Relaxed structures from a DFT study of the etch step (*N)SiF3 + HF(g) → *NH + SiF4(g) (HF breaking the last Si-N back bond; once the site has reacted with 2 HF; the site also has a dative bond to *NH2) on amorphous Si3N4 with 4.3 NH2 and 4.3 NH per nm²

They can include metastable forms, forms that only their symmetry keeps from distorting, and reference structures, such as a clean host or a free molecule. Many lattices were held, and may come from another functional. Learned potentials proposed many of the starting structures, and made any amorphous part.

A slab (4 F, 29 H, 45 N and 31 Si atoms), relaxed in r2SCAN+rVV10 with the first 39 atoms held:
109
Lattice="10.7284 0 0 0.5929 10.8538 0 0 0 25" pbc="T T F"
H 2.188 4.547 6
H 5.754 2.33 6.18
H 10.494 4.261 6.169
H 3.997 7.335 6.398
H 6.981 8.052 6.418
H 3.483 2.948 6.589
H 6.258 10.457 6.727
H 5.228 4.859 6.786
Si 1.007 4.577 6.898
H 1.956 8.568 7.009
H 10.335 1.802 7.179
N 3.734 6.919 7.282
Si 5.192 1.868 7.478
N 3.711 2.662 7.536
N 8.811 6.255 7.483
H 2.967 10.382 7.474
N 5.474 0.144 7.553
H 8.732 0.884 7.606
H 11.187 8.916 7.608
N 0.959 6.191 7.706
Si 7.428 7.49 7.714
N 8.138 0.096 7.828
Si 4.791 5.75 7.882
Si 2.231 7.385 7.867
N 10.335 8.554 8.019
N 1.193 3.546 8.275
Si 10.277 6.88 8.401
N 3.258 10.443 8.433
Si 10.619 2.415 8.501
N 6.178 6.616 8.522
Si 6.697 0.455 8.707
N 6.376 2.136 8.839
Si 2.889 3.427 8.774
Si 9.291 9.658 8.783
Si 8.696 4.95 8.914
N 7.897 8.588 8.904
N 9.094 3.269 8.985
N 3.942 4.813 9.137
N 2.371 7.853 9.543
Si 2.254 0.791 9.626
N 0.528 1.137 9.58
Si 3.488 9.26 9.633
Si 7.491 3.024 9.849
N 9.818 5.957 9.779
N 7.28 4.735 9.9
N 3.023 2.283 10.037
N 4.981 8.623 10.006
Si 6.643 8.911 10.044
Si 6.443 6.201 10.217
N 7.103 10.526 10.344
N 9.642 10.495 10.323
Si 3.942 5.107 10.823
N 3.412 10.558 10.817
Si 10.522 0.225 10.903
H 10.919 3.679 10.887
Si 1.953 7.12 11.078
N 7.065 7.585 11.093
N 2.325 5.433 11.203
N 5.05 6.275 11.257
Si 10.06 5.715 11.446
N 7.735 2.404 11.461
Si 8.417 10.312 11.522
Si 3.668 2.437 11.64
N 4.61 3.797 11.627
N 10.313 4.006 11.635
Si 4.706 7.931 11.62
N 0.959 9.652 11.639
N 0.384 7.042 11.748
N 3.041 7.99 12.139
N 4.728 1.237 12.231
H 2.109 5.221 12.181
N 10.473 1.32 12.288
Si 9.345 2.71 12.278
H 1.631 3.284 12.287
Si 4.367 10.677 12.278
Si 10.626 8.536 12.447
N 8.957 8.846 12.394
H 5.005 4.041 12.531
N 8.787 6.025 12.547
Si 6.424 1.736 12.572
Si 7.929 7.483 12.553
N 5.266 9.26 12.593
N 2.265 2.605 12.722
N 7.377 0.357 12.907
Si 2.131 9.297 12.871
Si 1.243 1.267 13.222
H 8.518 5.271 13.171
N 2.921 10.756 13.347
H 5.783 9.104 13.455
H 7.913 10.667 13.757
N 6.194 2.793 13.877
N 9.042 3.252 13.884
N 0.854 8.741 13.9
N 7 7.582 14.015
H 6.839 3.519 14.137
H 6.292 6.871 14.169
H 9.818 3.764 14.293
F 1.059 4.281 14.257
F 3.437 4.514 14.285
H 5.336 2.768 14.415
H 8.563 2.666 14.553
H 0.969 8.006 14.586
Si 2.362 3.376 14.765
N 1.045 1.848 14.894
H 7.561 7.656 14.856
F 3.519 2.217 14.985
H 0.121 2.171 15.162
H 1.378 1.174 15.579
F 2.197 3.75 16.329

A slab (4 F, 29 H, 45 N and 31 Si atoms), relaxed in r2SCAN+rVV10 with the first 39 atoms held:
109
Lattice="10.7284 0 0 0.5929 10.8538 0 0 0 25" pbc="T T F"
H 2.188 4.547 6
H 5.754 2.33 6.18
H 10.494 4.261 6.169
H 3.997 7.335 6.398
H 6.981 8.052 6.418
H 3.483 2.948 6.589
H 6.258 10.457 6.727
H 5.228 4.859 6.786
Si 1.007 4.577 6.898
H 1.956 8.568 7.009
H 10.335 1.802 7.179
N 3.734 6.919 7.282
Si 5.192 1.868 7.478
N 3.711 2.662 7.536
N 8.811 6.255 7.483
H 2.967 10.382 7.474
N 5.474 0.144 7.553
H 8.732 0.884 7.606
H 11.187 8.916 7.608
N 0.959 6.191 7.706
Si 7.428 7.49 7.714
N 8.138 0.096 7.828
Si 4.791 5.75 7.882
Si 2.231 7.385 7.867
N 10.335 8.554 8.019
N 1.193 3.546 8.275
Si 10.277 6.88 8.401
N 3.258 10.443 8.433
Si 10.619 2.415 8.501
N 6.178 6.616 8.522
Si 6.697 0.455 8.707
N 6.376 2.136 8.839
Si 2.889 3.427 8.774
Si 9.291 9.658 8.783
Si 8.696 4.95 8.914
N 7.897 8.588 8.904
N 9.094 3.269 8.985
N 3.942 4.813 9.137
N 2.371 7.853 9.543
Si 2.255 0.793 9.626
N 0.528 1.142 9.586
Si 3.487 9.262 9.632
Si 7.489 3.023 9.848
N 9.819 5.954 9.783
N 7.28 4.735 9.902
N 3.046 2.273 10.014
N 4.978 8.62 10.004
Si 6.641 8.911 10.045
Si 6.441 6.2 10.217
N 7.101 10.526 10.344
N 9.641 10.499 10.324
Si 3.931 5.108 10.819
N 3.406 10.553 10.817
Si 10.519 0.233 10.912
H 0.222 3.67 10.973
Si 1.941 7.128 11.076
N 7.064 7.583 11.092
N 2.307 5.439 11.176
N 5.045 6.272 11.257
N 7.719 2.407 11.466
Si 10.048 5.717 11.453
Si 8.414 10.322 11.523
Si 3.627 2.426 11.645
Si 4.7 7.929 11.617
N 0.958 9.651 11.638
N 4.554 3.802 11.655
N 10.31 4.012 11.687
N 11.103 7.042 11.761
H 2.058 5.191 12.133
N 3.036 7.982 12.145
N 4.717 1.236 12.228
N 10.448 1.309 12.303
Si 9.333 2.695 12.295
Si 4.358 10.674 12.277
H 1.637 3.298 12.375
N 8.951 8.854 12.396
H 5.036 4.011 12.523
Si 10.621 8.544 12.45
Si 6.402 1.731 12.564
N 8.773 6.027 12.551
Si 7.923 7.491 12.554
N 5.268 9.258 12.585
N 2.24 2.531 12.67
N 7.367 0.364 12.915
Si 2.131 9.299 12.874
Si 1.251 1.27 13.239
H 8.503 5.277 13.178
N 2.93 10.744 13.359
H 5.762 9.095 13.458
H 7.868 10.651 13.747
N 6.132 2.811 13.86
N 8.995 3.209 13.909
N 0.847 8.752 13.905
N 7.005 7.601 14.023
H 6.818 3.46 14.208
H 6.327 6.87 14.21
H 5.315 2.708 14.446
H 9.768 3.683 14.364
H 8.514 2.586 14.543
H 0.957 8.021 14.596
F 1.007 4.057 14.765
H 7.572 7.724 14.854
N 0.861 1.616 14.963
H 10.6 1.811 15.098
F 3.206 2.172 15.448
H 1.079 0.781 15.507
Si 1.943 3.136 15.725
F 2.878 4.392 16.132
F 1.244 2.87 17.133

A slab (4 F, 29 H, 45 N and 31 Si atoms), relaxed in r2SCAN+rVV10 with the first 39 atoms held:
109
Lattice="10.7284 0 0 0.5929 10.8538 0 0 0 25" pbc="T T F"
H 2.188 4.547 6
H 5.754 2.33 6.18
H 10.494 4.261 6.169
H 3.997 7.335 6.398
H 6.981 8.052 6.418
H 3.483 2.948 6.589
H 6.258 10.457 6.727
H 5.228 4.859 6.786
Si 1.007 4.577 6.898
H 1.956 8.568 7.009
H 10.335 1.802 7.179
N 3.734 6.919 7.282
Si 5.192 1.868 7.478
N 3.711 2.662 7.536
N 8.811 6.255 7.483
H 2.967 10.382 7.474
N 5.474 0.144 7.553
H 8.732 0.884 7.606
H 11.187 8.916 7.608
N 0.959 6.191 7.706
Si 7.428 7.49 7.714
N 8.138 0.096 7.828
Si 4.791 5.75 7.882
Si 2.231 7.385 7.867
N 10.335 8.554 8.019
N 1.193 3.546 8.275
Si 10.277 6.88 8.401
N 3.258 10.443 8.433
Si 10.619 2.415 8.501
N 6.178 6.616 8.522
Si 6.697 0.455 8.707
N 6.376 2.136 8.839
Si 2.889 3.427 8.774
Si 9.291 9.658 8.783
Si 8.696 4.95 8.914
N 7.897 8.588 8.904
N 9.094 3.269 8.985
N 3.942 4.813 9.137
N 2.371 7.853 9.543
Si 2.25 0.794 9.628
N 0.524 1.134 9.577
Si 3.488 9.263 9.63
Si 7.491 3.022 9.842
N 9.817 5.955 9.783
N 7.278 4.734 9.9
N 3.027 2.283 10.032
N 4.978 8.618 10.005
Si 6.643 8.909 10.047
Si 6.439 6.198 10.215
N 7.101 10.525 10.345
N 9.644 10.487 10.326
Si 3.921 5.112 10.817
N 3.405 10.552 10.816
Si 10.52 0.233 10.914
H 0.252 3.671 10.988
N 2.295 5.446 11.15
Si 1.937 7.136 11.074
N 7.071 7.575 11.088
N 5.043 6.271 11.257
N 7.718 2.404 11.455
Si 10.051 5.716 11.45
Si 8.416 10.318 11.523
Si 4.695 7.929 11.617
N 0.961 9.651 11.646
Si 3.599 2.429 11.674
N 4.518 3.811 11.676
N 10.324 4.013 11.688
N 11.101 7.046 11.758
H 2.011 5.171 12.087
N 4.711 1.241 12.235
N 3.033 7.977 12.155
N 10.445 1.312 12.286
Si 9.339 2.692 12.282
Si 4.353 10.674 12.278
N 8.947 8.851 12.406
Si 6.402 1.729 12.545
H 1.649 3.305 12.496
H 5.044 4.021 12.516
Si 10.62 8.545 12.452
N 8.779 6.021 12.555
Si 7.925 7.481 12.551
N 5.275 9.257 12.578
N 2.247 2.518 12.749
N 7.361 0.363 12.912
Si 2.132 9.306 12.885
H 8.55 5.276 13.207
Si 1.214 1.269 13.309
N 2.942 10.742 13.368
H 5.741 9.091 13.466
H 7.851 10.646 13.739
N 6.163 2.823 13.838
N 8.983 3.202 13.903
N 0.843 8.75 13.909
N 6.988 7.564 14.016
H 6.306 6.823 14.145
H 6.858 3.477 14.164
F 1.308 5.04 14.324
H 5.322 2.789 14.391
H 9.859 3.384 14.388
H 8.494 2.503 14.453
H 0.953 8.032 14.612
N 0.647 1.61 14.902
H 7.554 7.614 14.856
H 10.505 1.147 15.138
F 3.581 4.165 15.199
H 1.322 1.39 15.626
Si 2.267 4.934 15.552
F 2.655 6.387 15.989
F 1.547 4.224 16.74

A slab (4 F, 29 H, 45 N and 31 Si atoms), relaxed in r2SCAN+rVV10 with the first 39 atoms held:
109
Lattice="10.7284 0 0 0.5929 10.8538 0 0 0 25" pbc="T T F"
H 2.188 4.547 6
H 5.754 2.33 6.18
H 10.494 4.261 6.169
H 3.997 7.335 6.398
H 6.981 8.052 6.418
H 3.483 2.948 6.589
H 6.258 10.457 6.727
H 5.228 4.859 6.786
Si 1.007 4.577 6.898
H 1.956 8.568 7.009
H 10.335 1.802 7.179
N 3.734 6.919 7.282
Si 5.192 1.868 7.478
N 3.711 2.662 7.536
N 8.811 6.255 7.483
H 2.967 10.382 7.474
N 5.474 0.144 7.553
H 8.732 0.884 7.606
H 11.187 8.916 7.608
N 0.959 6.191 7.706
Si 7.428 7.49 7.714
N 8.138 0.096 7.828
Si 4.791 5.75 7.882
Si 2.231 7.385 7.867
N 10.335 8.554 8.019
N 1.193 3.546 8.275
Si 10.277 6.88 8.401
N 3.258 10.443 8.433
Si 10.619 2.415 8.501
N 6.178 6.616 8.522
Si 6.697 0.455 8.707
N 6.376 2.136 8.839
Si 2.889 3.427 8.774
Si 9.291 9.658 8.783
Si 8.696 4.95 8.914
N 7.897 8.588 8.904
N 9.094 3.269 8.985
N 3.942 4.813 9.137
N 2.371 7.853 9.543
Si 2.252 0.794 9.626
N 0.526 1.123 9.562
Si 3.485 9.259 9.631
Si 7.492 3.029 9.841
N 9.811 5.962 9.781
N 7.277 4.738 9.894
N 4.978 8.622 10
Si 6.64 8.913 10.043
N 3 2.296 10.063
Si 6.441 6.202 10.216
N 7.105 10.527 10.347
N 9.643 10.488 10.32
Si 3.936 5.103 10.814
N 3.409 10.557 10.813
Si 10.525 0.218 10.892
N 2.31 5.421 11.149
Si 1.951 7.109 11.076
N 7.055 7.588 11.097
H 0.384 3.671 11.16
N 5.043 6.271 11.253
Si 10.052 5.711 11.444
N 7.724 2.423 11.46
Si 8.423 10.295 11.522
N 4.623 3.798 11.639
Si 4.706 7.929 11.616
N 0.959 9.646 11.636
Si 3.625 2.464 11.68
N 10.321 4.022 11.694
N 0.385 7.028 11.758
H 2.007 5.093 12.063
N 3.041 7.98 12.136
N 4.724 1.243 12.209
N 10.486 1.326 12.259
Si 9.354 2.71 12.288
Si 4.364 10.677 12.269
Si 10.632 8.529 12.445
N 8.964 8.837 12.389
Si 6.415 1.707 12.518
H 4.934 4.135 12.541
N 8.757 6.013 12.527
Si 7.925 7.485 12.554
N 5.262 9.262 12.585
N 2.336 2.591 12.849
N 7.366 0.346 12.89
Si 2.133 9.29 12.869
Si 1.252 1.281 13.201
H 8.543 5.293 13.207
N 2.922 10.749 13.341
H 5.804 9.115 13.433
H 8.037 10.767 13.8
N 9.023 3.197 13.91
N 0.856 8.734 13.898
N 6.229 2.673 13.974
H 6.81 3.503 14.043
F 3.387 4.619 14.037
N 7.017 7.607 14.021
H 6.352 6.878 14.249
H 5.284 2.863 14.288
H 9.753 3.781 14.304
Si 2.334 3.409 14.375
H 8.655 2.552 14.603
H 0.968 8.001 14.586
N 0.991 1.864 14.848
F 1.127 4.405 14.755
H 7.556 7.835 14.848
H 6.897 1.842 15.113
H 10.778 2.132 15.111
H 1.375 1.246 15.556
F 3.221 2.835 15.588
F 7.493 1.359 15.749

A slab (4 F, 29 H, 45 N and 31 Si atoms), relaxed in r2SCAN+rVV10 with the first 39 atoms held:
109
Lattice="10.7284 0 0 0.5929 10.8538 0 0 0 25" pbc="T T F"
H 2.188 4.547 6
H 5.754 2.33 6.18
H 10.494 4.261 6.169
H 3.997 7.335 6.398
H 6.981 8.052 6.418
H 3.483 2.948 6.589
H 6.258 10.457 6.727
H 5.228 4.859 6.786
Si 1.007 4.577 6.898
H 1.956 8.568 7.009
H 10.335 1.802 7.179
N 3.734 6.919 7.282
Si 5.192 1.868 7.478
N 3.711 2.662 7.536
N 8.811 6.255 7.483
H 2.967 10.382 7.474
N 5.474 0.144 7.553
H 8.732 0.884 7.606
H 11.187 8.916 7.608
N 0.959 6.191 7.706
Si 7.428 7.49 7.714
N 8.138 0.096 7.828
Si 4.791 5.75 7.882
Si 2.231 7.385 7.867
N 10.335 8.554 8.019
N 1.193 3.546 8.275
Si 10.277 6.88 8.401
N 3.258 10.443 8.433
Si 10.619 2.415 8.501
N 6.178 6.616 8.522
Si 6.697 0.455 8.707
N 6.376 2.136 8.839
Si 2.889 3.427 8.774
Si 9.291 9.658 8.783
Si 8.696 4.95 8.914
N 7.897 8.588 8.904
N 9.094 3.269 8.985
N 3.942 4.813 9.137
N 2.371 7.853 9.543
Si 2.249 0.795 9.623
N 0.524 1.121 9.56
Si 3.481 9.259 9.631
Si 7.493 3.025 9.846
N 9.812 5.961 9.782
N 7.279 4.735 9.899
N 4.977 8.63 10.003
Si 6.641 8.911 10.041
N 2.999 2.289 10.058
Si 6.439 6.197 10.216
N 7.102 10.525 10.345
N 9.641 10.494 10.323
Si 3.933 5.103 10.817
N 3.397 10.558 10.821
Si 10.525 0.223 10.89
N 2.302 5.421 11.14
Si 1.948 7.106 11.071
N 7.054 7.585 11.093
H 0.393 3.677 11.174
N 5.042 6.272 11.25
Si 10.054 5.714 11.447
N 7.74 2.411 11.462
Si 8.417 10.314 11.521
N 4.617 3.795 11.611
Si 4.707 7.924 11.612
N 0.959 9.651 11.632
Si 3.636 2.462 11.672
N 10.325 4.025 11.701
N 11.11 7.038 11.754
H 2.02 5.11 12.067
N 3.041 7.976 12.13
N 4.734 1.241 12.211
Si 4.389 10.676 12.247
N 10.495 1.328 12.261
Si 9.356 2.709 12.282
Si 10.624 8.536 12.445
N 8.955 8.846 12.391
H 5.049 4.045 12.496
N 8.766 6.021 12.536
Si 6.422 1.737 12.556
Si 7.921 7.486 12.551
N 5.267 9.256 12.585
N 2.34 2.59 12.838
N 7.381 0.364 12.908
Si 2.132 9.279 12.851
Si 1.251 1.299 13.206
H 8.519 5.286 13.188
N 2.938 10.737 13.35
H 5.777 9.097 13.451
H 7.894 10.663 13.749
N 6.166 2.818 13.85
N 9.023 3.18 13.912
F 3.264 4.737 13.936
N 0.858 8.747 13.892
N 6.999 7.594 14.014
H 6.882 3.441 14.187
H 6.304 6.876 14.19
Si 2.318 3.47 14.332
H 9.771 3.709 14.345
H 5.377 2.719 14.473
H 8.599 2.526 14.555
H 0.97 8.03 14.597
F 1.051 4.392 14.719
N 1.03 1.854 14.86
H 7.55 7.719 14.855
H 3.303 10.629 14.901
H 10.824 2.095 15.167
F 3.238 2.974 15.546
H 1.484 1.26 15.557
F 3.433 10.651 15.873

A slab (4 F, 29 H, 45 N and 31 Si atoms), relaxed in r2SCAN+rVV10 with the first 39 atoms held:
109
Lattice="10.7284 0 0 0.5929 10.8538 0 0 0 25" pbc="T T F"
H 2.188 4.547 6
H 5.754 2.33 6.18
H 10.494 4.261 6.169
H 3.997 7.335 6.398
H 6.981 8.052 6.418
H 3.483 2.948 6.589
H 6.258 10.457 6.727
H 5.228 4.859 6.786
Si 1.007 4.577 6.898
H 1.956 8.568 7.009
H 10.335 1.802 7.179
N 3.734 6.919 7.282
Si 5.192 1.868 7.478
N 3.711 2.662 7.536
N 8.811 6.255 7.483
H 2.967 10.382 7.474
N 5.474 0.144 7.553
H 8.732 0.884 7.606
H 11.187 8.916 7.608
N 0.959 6.191 7.706
Si 7.428 7.49 7.714
N 8.138 0.096 7.828
Si 4.791 5.75 7.882
Si 2.231 7.385 7.867
N 10.335 8.554 8.019
N 1.193 3.546 8.275
Si 10.277 6.88 8.401
N 3.258 10.443 8.433
Si 10.619 2.415 8.501
N 6.178 6.616 8.522
Si 6.697 0.455 8.707
N 6.376 2.136 8.839
Si 2.889 3.427 8.774
Si 9.291 9.658 8.783
Si 8.696 4.95 8.914
N 7.897 8.588 8.904
N 9.094 3.269 8.985
N 3.942 4.813 9.137
N 2.371 7.853 9.543
Si 2.251 0.793 9.624
N 0.523 1.116 9.554
Si 3.487 9.261 9.632
Si 7.495 3.024 9.843
N 9.814 5.96 9.781
N 7.279 4.734 9.9
N 4.98 8.626 10.006
Si 6.643 8.91 10.044
N 2.99 2.294 10.063
Si 6.44 6.199 10.215
N 7.102 10.526 10.346
N 9.638 10.486 10.324
Si 3.933 5.109 10.816
N 3.411 10.56 10.816
Si 10.523 0.215 10.881
Si 1.947 7.113 11.077
N 7.065 7.581 11.088
H 0.398 3.683 11.163
N 2.306 5.427 11.152
N 5.043 6.277 11.253
Si 10.055 5.716 11.445
N 7.75 2.406 11.456
Si 8.413 10.315 11.526
N 4.606 3.801 11.615
Si 4.704 7.931 11.618
N 0.957 9.648 11.637
Si 3.635 2.462 11.672
N 10.335 4.028 11.702
N 11.108 7.038 11.759
H 1.999 5.084 12.06
N 3.039 7.978 12.14
N 4.732 1.25 12.223
N 10.492 1.326 12.243
Si 9.364 2.707 12.271
Si 4.377 10.681 12.27
Si 10.621 8.538 12.447
N 8.95 8.847 12.401
H 5.061 4.044 12.489
N 8.769 6.02 12.536
Si 6.424 1.739 12.552
Si 7.918 7.484 12.552
N 5.275 9.261 12.582
N 2.336 2.583 12.847
N 7.383 0.37 12.914
Si 2.133 9.289 12.865
Si 1.253 1.268 13.175
H 8.512 5.279 13.176
N 2.927 10.744 13.34
H 5.717 9.109 13.484
H 7.836 10.659 13.742
N 6.216 2.864 13.815
N 9.052 3.185 13.905
N 0.853 8.742 13.9
N 6.99 7.566 14.013
H 6.934 3.52 14.077
F 3.504 4.474 14.183
H 6.321 6.825 14.191
H 9.77 3.757 14.333
H 5.426 2.85 14.439
Si 2.408 3.296 14.413
H 8.59 2.572 14.562
H 0.968 7.997 14.576
N 0.994 1.81 14.84
F 1.267 4.305 14.938
H 7.526 7.733 14.856
H 10.796 2.15 15.068
F 4.879 0.269 15.324
H 4.258 0.965 15.361
H 1.29 1.131 15.532
F 3.326 2.526 15.531

A slab (4 F, 29 H, 45 N and 31 Si atoms), relaxed in r2SCAN+rVV10 with the first 39 atoms held:
109
Lattice="10.7284 0 0 0.5929 10.8538 0 0 0 25" pbc="T T F"
H 2.188 4.547 6
H 5.754 2.33 6.18
H 10.494 4.261 6.169
H 3.997 7.335 6.398
H 6.981 8.052 6.418
H 3.483 2.948 6.589
H 6.258 10.457 6.727
H 5.228 4.859 6.786
Si 1.007 4.577 6.898
H 1.956 8.568 7.009
H 10.335 1.802 7.179
N 3.734 6.919 7.282
Si 5.192 1.868 7.478
N 3.711 2.662 7.536
N 8.811 6.255 7.483
H 2.967 10.382 7.474
N 5.474 0.144 7.553
H 8.732 0.884 7.606
H 11.187 8.916 7.608
N 0.959 6.191 7.706
Si 7.428 7.49 7.714
N 8.138 0.096 7.828
Si 4.791 5.75 7.882
Si 2.231 7.385 7.867
N 10.335 8.554 8.019
N 1.193 3.546 8.275
Si 10.277 6.88 8.401
N 3.258 10.443 8.433
Si 10.619 2.415 8.501
N 6.178 6.616 8.522
Si 6.697 0.455 8.707
N 6.376 2.136 8.839
Si 2.889 3.427 8.774
Si 9.291 9.658 8.783
Si 8.696 4.95 8.914
N 7.897 8.588 8.904
N 9.094 3.269 8.985
N 3.942 4.813 9.137
N 2.371 7.853 9.543
N 0.52 1.115 9.55
Si 2.242 0.792 9.624
Si 3.485 9.257 9.627
Si 7.494 3.024 9.843
N 9.809 5.965 9.782
N 7.277 4.733 9.897
N 4.98 8.626 10.003
Si 6.644 8.909 10.044
N 2.974 2.296 10.076
Si 6.439 6.196 10.215
N 7.103 10.524 10.345
N 9.643 10.495 10.327
Si 3.922 5.106 10.815
N 3.401 10.553 10.812
Si 10.526 0.234 10.897
H 0.363 3.682 11.124
N 2.288 5.431 11.113
Si 1.942 7.118 11.072
N 7.059 7.579 11.092
N 5.038 6.269 11.248
Si 10.047 5.723 11.447
N 7.736 2.412 11.459
Si 8.418 10.314 11.524
N 4.573 3.8 11.634
Si 4.705 7.923 11.612
N 0.959 9.661 11.645
Si 3.616 2.453 11.691
N 10.328 4.036 11.694
N 11.106 7.044 11.76
H 1.925 5.07 11.989
N 3.041 7.978 12.134
N 4.731 1.241 12.205
N 10.508 1.354 12.245
Si 4.39 10.671 12.236
Si 9.361 2.718 12.277
N 8.952 8.848 12.401
Si 6.421 1.736 12.544
H 5.068 4.032 12.49
N 8.76 6.017 12.537
Si 10.625 8.544 12.454
Si 7.92 7.483 12.555
N 5.28 9.255 12.574
N 7.375 0.365 12.911
N 2.338 2.601 12.923
Si 2.139 9.291 12.86
H 8.568 5.298 13.226
Si 1.216 1.287 13.291
N 2.959 10.748 13.335
H 5.741 9.091 13.467
H 7.855 10.649 13.739
N 6.151 2.837 13.828
N 9.008 3.182 13.906
F 3.417 4.891 13.932
N 0.866 8.747 13.899
N 6.996 7.581 14.018
H 6.891 3.429 14.174
Si 2.449 3.667 14.237
H 6.336 6.833 14.202
H 9.835 3.533 14.38
H 8.562 2.487 14.492
H 5.454 2.618 14.528
F 1.099 4.41 14.608
H 0.979 8.023 14.596
H 3.519 10.735 14.837
N 0.729 1.53 14.907
H 7.542 7.74 14.857
H 10.485 1.409 15.138
F 3.077 3.049 15.548
H 1.325 1.138 15.628
F 3.874 10.797 15.745
